Relaxed structures from a DFT study of an ordered monolayer of the sulfonic acid C18H38O3S (R-SO3H → RSO3* + H*, R = octadecyl, H* on a surface anion) on bare anatase TiO2(101)

They can include metastable forms, forms that only their symmetry keeps from distorting, and reference structures, such as a clean host or a free molecule. Many lattices were held, and may come from another functional. Learned potentials proposed many of the starting structures, and made any amorphous part.

A slab (36 C, 76 H, 54 O, 2 S and 24 Ti atoms), relaxed in rev-vdW-DF2 with the first 18 atoms held:
192
Lattice="-9.4376 5.1237 0 -1.8875 -5.1237 0 0 0 60" pbc="T T F"
O -1.889 -3.598 1
O -7.552 1.525 1
O -3.777 1.525 1
O -7.552 -1.496 1.66
O -3.777 -1.496 1.66
O -9.44 3.627 1.66
Ti -5.664 -2.004 1.878
Ti -1.889 -2.004 1.878
Ti -7.551 3.12 1.878
Ti -1.89 -4.779 2.408
O -9.439 -0.04 2.402
O -5.664 -0.04 2.402
O -1.889 -0.04 2.402
Ti -7.552 0.345 2.408
Ti -3.777 0.345 2.408
O -5.664 -2.953 3.378
O -1.889 -2.953 3.378
O -7.552 2.171 3.378
O -7.553 -0.091 4.486
O -3.778 -0.087 4.473
O -9.436 5.032 4.49
Ti -1.883 -3.477 5.323
Ti -7.55 1.649 5.334
Ti -3.783 1.666 5.315
O -3.774 -3.053 5.389
O -9.439 2.074 5.395
O -5.665 2.073 5.398
O -5.666 -1.557 5.981
O -1.886 -1.557 5.988
O -7.552 3.563 5.999
Ti -7.556 -1.179 6.084
Ti -3.773 -1.193 6.051
Ti -9.439 3.93 6.091
O -1.876 -4.491 6.897
O -7.562 0.635 6.895
O -3.773 0.637 6.875
O -3.779 -1.569 8.017
O -7.55 -1.563 8.058
O -9.437 3.551 8.07
Ti -1.878 -4.898 8.821
Ti -3.796 0.269 8.787
Ti -7.546 0.227 8.861
O -1.885 0.634 8.916
O -5.667 0.651 8.92
O -9.438 0.63 8.967
O -1.878 -3.012 9.548
O -5.667 -3.017 9.561
Ti -3.765 -2.64 9.602
O -7.558 2.119 9.556
Ti -9.432 2.48 9.715
Ti -5.67 2.52 9.687
O -7.539 -0.795 10.442
O -3.788 -0.803 10.364
O -9.43 4.323 10.444
O -3.724 -2.965 11.562
O -5.749 2.142 11.614
O -9.426 2.147 11.695
Ti -3.82 -1.053 12.251
O -1.884 -0.701 12.419
Ti -9.451 4.03 12.359
Ti -7.539 -1.154 12.475
O -5.668 -0.79 12.482
O -9.442 -0.686 12.505
O -3.796 0.795 12.819
Ti -3.805 -3.979 13.123
O -1.915 -4.433 13.25
O -7.522 0.71 13.288
Ti -9.437 1.097 13.341
Ti -5.665 1.217 13.258
O -3.679 -2.189 13.879
O -5.656 2.891 13.969
O -9.512 2.951 14.013
H -3.632 -1.937 14.85
H -9.581 3.402 14.909
O -2.492 0.699 15.068
O -9.44 0.536 15.243
O -4.968 0.503 15.187
S -3.669 0.254 15.875
O -9.518 4.534 16.187
O -3.526 -1.147 16.281
H -5.944 -1.981 16.41
S -9.978 -0.303 16.393
O -7.261 3.659 16.633
H -1.273 -2.538 17.028
H -5.422 2.409 17.249
C -6.223 -2.555 17.308
C -3.608 1.234 17.358
H -2.526 1.364 17.528
H -8.744 1.114 17.738
C -9.791 0.776 17.807
C -1.297 -3.161 17.935
H -6.455 0.175 17.862
H -2.335 -3.514 18.065
H -4.009 0.58 18.147
H -1.616 -0.432 18.496
C -5.846 -1.781 18.575
H -4.756 -1.594 18.559
H -9.879 0.096 18.673
H -7.674 -0.679 18.808
C -6.593 -0.465 18.756
H -9.233 3.078 19.004
C -10.293 2.794 19.147
C -1.671 -1.065 19.398
H -6.781 2.248 19.367
H -6.032 -2.418 19.462
H -2.739 -1.325 19.534
H -3.788 -3.459 20.033
C -6.153 0.277 20.018
H -5.062 0.472 19.975
H -10.316 2.158 20.055
C -6.887 1.595 20.256
H -7.97 1.394 20.359
H -0.103 -0.038 20.482
C -1.173 -0.288 20.62
H -8.943 -0.821 20.894
H -6.295 -0.383 20.895
C -1.95 0.995 20.913
H -3.023 0.755 21.053
H -5.312 2.543 21.399
H -1.211 -0.947 21.511
C -6.395 2.332 21.501
H -4.056 -1.423 21.574
C -7.139 3.638 21.777
H -8.219 3.426 21.897
H -2.252 -3.134 22
C -3.322 -3.379 22.144
H -9.209 1.215 22.434
H -6.489 1.667 22.381
C -4.094 -2.095 22.453
H -5.165 -2.336 22.603
H -7.435 -0.529 22.887
H -3.361 -4.051 23.024
C -8.513 -0.751 23.015
H -4.296 0.608 23.116
C -9.263 0.545 23.316
H -2.497 -1.11 23.533
H -10.337 0.321 23.461
C -3.568 -1.35 23.682
H -8.579 -1.423 23.892
C -4.333 -0.064 23.996
H -9.459 3.241 23.983
H -5.405 -0.303 24.149
H -7.655 1.516 24.39
C -8.727 1.282 24.543
H -3.605 -2.024 24.562
H -6.409 -2.481 24.668
C -9.485 2.569 24.864
H -1.116 -2.791 25.032
H -2.729 0.914 25.072
C -3.8 0.678 25.223
H -8.765 0.607 25.42
H -2.125 -4.977 25.544
C -4.56 1.966 25.544
H -5.632 1.732 25.697
H -7.865 3.554 25.907
H -3.838 0.004 26.102
C -8.931 3.31 26.081
H -6.609 -0.452 26.233
C -0.256 -0.533 26.419
H -4.836 -2.196 26.621
H -1.322 -0.776 26.591
C -5.908 -2.427 26.774
H -8.946 2.633 26.958
H -2.336 -2.964 27.113
C -6.659 -1.135 27.103
H -7.734 -1.361 27.249
H -9.955 0.438 27.464
C -11.023 0.198 27.64
H -4.06 2.017 27.648
H -6.782 1.569 27.801
C -2.341 -3.644 27.988
H -3.404 -3.885 28.178
H -5.041 -0.209 28.198
C -6.118 -0.42 28.342
H -9.152 4.642 28.513
H -2.561 -0.944 28.702
C -6.846 0.884 28.669
H -7.925 0.678 28.814
H -10.142 2.463 28.999
C -1.762 -2.911 29.2
H -6.178 -1.1 29.214
H -6.981 3.595 29.383
C -2.534 -1.641 29.556
H -3.578 -1.873 29.823
H -5.222 1.794 29.768
C -6.3 1.59 29.912
H -1.753 -3.598 30.067
C -7.033 2.893 30.231
H -2.078 -1.109 30.406
H -8.099 2.704 30.439
H -6.365 0.903 30.776
H -6.605 3.398 31.112

A slab (18 C, 38 H, 35 O, 1 S and 16 Ti atoms), relaxed in rev-vdW-DF2 with the first 12 atoms held:
108
Lattice="1.8875 5.1237 0 -7.5501 0 0 0 0 60" pbc="T T F"
O -3.777 1.525 1
O -0.002 1.525 1
O -5.664 3.627 1.66
O -1.889 3.627 1.66
Ti -3.776 3.12 1.878
Ti -0.001 3.12 1.878
Ti -3.777 0.345 2.408
Ti -0.002 0.345 2.408
O -3.777 5.083 2.402
O -0.002 5.083 2.402
O -3.776 2.171 3.378
O -0.001 2.171 3.378
O -5.664 5.031 4.484
O -1.887 5.034 4.478
Ti 0.005 1.646 5.334
Ti -3.779 1.662 5.314
O -5.662 2.068 5.399
O -1.887 2.074 5.387
O -3.776 3.567 5.977
O 0.002 3.563 5.995
Ti -5.664 3.943 6.08
Ti -1.885 3.928 6.058
O -3.765 0.636 6.883
O -0.003 0.629 6.892
O -1.904 3.549 8.03
O -5.643 3.551 8.055
Ti -3.784 0.253 8.79
Ti 0.016 0.209 8.862
O -5.655 0.632 8.931
O -1.884 0.62 8.933
O 0.007 2.115 9.509
O -3.772 2.095 9.579
Ti -1.872 2.47 9.62
Ti -5.661 2.505 9.684
O -5.638 4.313 10.447
O -1.881 4.306 10.388
O -5.755 2.104 11.611
O -1.803 2.145 11.599
Ti -1.893 4.055 12.264
Ti -5.638 3.916 12.484
O -3.76 4.286 12.506
O 0.028 4.402 12.464
O -3.769 0.797 12.805
Ti -1.896 1.095 13.151
O 0.018 0.645 13.342
Ti -5.675 1.151 13.252
O -5.694 2.837 13.98
O -1.75 2.92 13.952
H -1.215 3.192 14.724
O -4.979 0.415 15.08
O -2.491 0.512 15.071
H -3.801 2.917 15.592
S -3.744 0.616 15.916
C -3.81 2.291 16.5
H -5.234 4.618 16.71
H -5.951 2.245 16.827
H -2.866 2.453 17.046
O -1.805 4.797 17.007
C -5.041 2.571 17.361
C -5.134 4.069 17.666
H -0.83 1.328 17.855
H 0.3 4.066 18.134
H -4.186 4.412 18.12
H -4.983 1.987 18.297
C 1.245 4.425 18.58
C -0.741 0.807 18.831
H -1.998 3.268 19.049
H -2.857 0.876 19.268
H 0.207 1.169 19.276
H 1.356 3.897 19.548
C -1.909 1.21 19.731
C -1.965 2.714 20.006
H -5.145 0.055 20.169
H -4.094 2.811 20.389
H -1.024 3.031 20.497
H -1.834 0.663 20.691
C -3.152 3.135 20.872
C -3.21 4.64 21.137
H -6.385 1.988 21.32
H -5.336 4.74 21.535
H -2.264 4.965 21.613
H -3.112 2.594 21.839
C -4.39 5.062 22.011
C -6.333 1.442 22.284
H -0.056 3.916 22.496
H -0.908 1.546 22.68
H -5.387 1.764 22.76
H -4.341 4.519 22.976
C 0.038 1.859 23.163
C -0.013 3.359 23.454
H -3.178 0.702 23.657
H -2.141 3.456 23.839
H 0.93 3.674 23.941
H 0.083 1.301 24.12
C -1.199 3.771 24.328
C -3.141 0.147 24.616
H -4.43 2.606 24.774
H -5.272 0.244 25
H -2.2 0.461 25.108
H -1.156 3.216 25.286
C -4.329 0.567 25.484
C -4.386 2.073 25.744
H -6.526 2.194 26.153
H -3.442 2.396 26.22
H -4.285 0.029 26.451
C -5.57 2.493 26.613
H -5.597 3.585 26.762
H -5.518 2.02 27.608

A slab (18 C, 38 H, 35 O, 1 S and 16 Ti atoms), relaxed in rev-vdW-DF2 with the first 12 atoms held:
108
Lattice="1.8875 5.1237 0 -7.5501 0 0 0 0 60" pbc="T T F"
O -3.777 1.525 1
O -0.002 1.525 1
O -5.664 3.627 1.66
O -1.889 3.627 1.66
Ti -3.776 3.12 1.878
Ti -0.001 3.12 1.878
Ti -3.777 0.345 2.408
Ti -0.002 0.345 2.408
O -3.777 5.083 2.402
O -0.002 5.083 2.402
O -3.776 2.171 3.378
O -0.001 2.171 3.378
O -5.665 5.032 4.484
O -1.884 5.034 4.48
Ti -3.774 1.649 5.325
Ti 0 1.657 5.322
O -5.664 2.07 5.395
O -1.887 2.071 5.392
O -3.776 3.567 5.978
O 0.003 3.563 5.995
Ti -5.66 3.935 6.069
Ti -1.89 3.935 6.072
O -3.779 0.635 6.89
O 0 0.63 6.889
O -1.899 3.546 8.027
O -5.637 3.557 8.062
Ti -3.775 0.223 8.833
Ti 0.003 0.241 8.814
O -5.661 0.641 8.94
O -1.887 0.615 8.929
O 0.008 2.121 9.504
O -3.776 2.093 9.586
Ti -1.887 2.486 9.643
Ti -5.66 2.489 9.67
O -5.651 4.337 10.444
O -1.918 4.291 10.395
O -1.78 2.112 11.572
O -5.731 2.154 11.643
Ti -5.723 4.025 12.347
Ti -1.86 3.946 12.368
O -3.787 4.36 12.503
O 0.002 4.361 12.453
O -3.765 0.796 12.827
Ti -5.591 1.044 13.188
Ti -1.882 1.204 13.243
O -0.012 0.641 13.334
O -1.875 2.901 13.912
O -5.754 2.879 14.009
H -6.269 3.152 14.793
O -5.012 0.461 15.09
O -2.513 0.465 15.1
H -3.724 2.917 15.6
S -3.761 0.609 15.932
C -3.781 2.292 16.506
H -5.19 4.651 16.685
H -5.93 2.25 16.844
O -1.881 4.815 17.043
H -2.84 2.427 17.063
C -5.013 2.599 17.357
C -5.116 4.1 17.644
H -0.801 1.378 17.828
H 0.306 4.121 18.066
H -4.176 4.445 18.111
H -4.96 2.031 18.303
C 1.247 4.464 18.533
C -0.724 0.844 18.798
H -1.967 3.309 19.017
H -2.842 0.922 19.226
H 0.224 1.189 19.255
H 1.33 3.925 19.498
C -1.894 1.25 19.694
C -1.942 2.753 19.973
H -5.098 0.103 20.13
H -4.073 2.865 20.344
H -1.002 3.063 20.47
H -1.827 0.699 20.654
C -3.131 3.181 20.833
C -3.179 4.687 21.098
H -6.342 2.045 21.269
H -5.308 4.803 21.472
H -2.236 5.003 21.585
H -3.102 2.639 21.799
C -4.365 5.118 21.959
C -6.3 1.498 22.232
H -0.012 3.978 22.438
H -0.876 1.613 22.616
H -5.354 1.813 22.715
H -4.331 4.573 22.924
C 0.068 1.92 23.105
C 0.023 3.421 23.395
H -3.136 0.768 23.595
H -2.106 3.524 23.768
H 0.964 3.73 23.889
H 0.105 1.362 24.061
C -1.166 3.835 24.263
C -3.106 0.211 24.553
H -4.395 2.671 24.707
H -5.238 0.309 24.926
H -2.167 0.522 25.051
H -1.131 3.279 25.22
C -4.298 0.631 25.415
C -4.355 2.137 25.676
H -6.496 2.258 26.08
H -3.412 2.459 26.156
H -4.26 0.092 26.382
C -5.541 2.557 26.542
H -5.569 3.649 26.692
H -5.492 2.083 27.536

A slab (18 C, 38 H, 35 O, 1 S and 16 Ti atoms), relaxed in rev-vdW-DF2 with the first 12 atoms held:
108
Lattice="1.8875 5.1237 0 -7.5501 0 0 0 0 60" pbc="T T F"
O -3.777 1.525 1
O -0.002 1.525 1
O -5.664 3.627 1.66
O -1.889 3.627 1.66
Ti -3.776 3.12 1.878
Ti -0.001 3.12 1.878
Ti -3.777 0.345 2.408
Ti -0.002 0.345 2.408
O -3.777 5.083 2.402
O -0.002 5.083 2.402
O -3.776 2.171 3.378
O -0.001 2.171 3.378
O -5.658 5.037 4.478
O -1.893 5.033 4.484
Ti -3.774 1.657 5.327
Ti 0 1.653 5.326
O -5.661 2.071 5.394
O -1.89 2.071 5.394
O -3.773 3.564 6
O -0.003 3.569 5.969
Ti -5.665 3.937 6.067
Ti -1.886 3.939 6.068
O -3.768 0.628 6.889
O -0.005 0.637 6.888
O -5.693 3.547 8.019
O -1.856 3.554 8.061
Ti -3.769 0.24 8.824
Ti -0.001 0.226 8.831
O -5.662 0.614 8.918
O -1.884 0.637 8.95
O -3.768 2.125 9.469
O -0.003 2.089 9.605
Ti -5.662 2.484 9.626
Ti -1.889 2.497 9.663
O -5.662 4.285 10.384
O -1.875 4.336 10.448
O -5.518 2.099 11.55
O -2.029 2.154 11.639
Ti -5.603 3.959 12.355
Ti -1.902 4.014 12.371
O 0.003 4.365 12.448
O -3.747 4.345 12.498
O 0.021 0.79 12.792
Ti -1.843 1.052 13.157
Ti -5.67 1.209 13.201
O -3.766 0.647 13.329
O -5.68 2.905 13.876
O -1.785 2.856 14.008
H -1.283 3.019 14.842
O -1.272 0.366 15.055
O -6.339 0.582 15.133
S -0.075 0.796 15.866
H -5.136 3.034 16.074
O -0.25 2.161 16.354
H -3.755 3.846 16.835
C -4.804 3.541 16.993
H -4.309 0.808 17.114
C -5.666 4.776 17.24
H 0.833 4.507 17.428
H -2.984 1.627 17.952
H -7.181 0.254 18.086
C -4.048 1.337 18.052
C -4.909 2.593 18.189
H -5.968 2.303 18.319
H -1.633 3.722 18.26
H -4.62 3.127 19.116
C -4.222 0.4 19.248
C -1.459 4.274 19.204
H -0.396 4.58 19.188
H -5.285 0.097 19.324
H -1.022 1.541 19.408
H -4.007 0.959 20.181
C -0.812 2.087 20.348
H 0.254 2.381 20.297
H -2.748 3.046 20.436
C -1.682 3.341 20.394
H 1.524 4.469 20.546
H -1.483 3.892 21.335
H -6.632 0.193 21.42
C -1.02 1.151 21.538
C 1.74 5.022 21.481
H -2.085 0.855 21.592
H -5.363 2.274 21.687
H -0.81 1.701 22.476
C -5.144 2.831 22.619
H -4.077 3.122 22.554
H 0.473 3.795 22.732
C -6.011 4.087 22.673
H -4.709 0.079 22.859
H -5.797 4.638 23.609
H -3.412 0.942 23.694
C -4.477 0.651 23.779
C -5.346 1.908 23.82
H -6.411 1.614 23.881
H -2.174 3.029 24.025
H -5.134 2.47 24.751
H -0.854 3.87 24.847
C -1.922 3.597 24.942
C -2.77 4.868 24.997
H -3.838 4.592 25.093
H -1.489 0.84 25.186
H -4.407 0.311 25.915
C -1.256 1.421 26.094
H -0.181 1.662 26.066
C -2.103 2.691 26.161
H -3.172 2.423 26.256
H -1.431 0.766 26.963
H -1.85 3.26 27.075
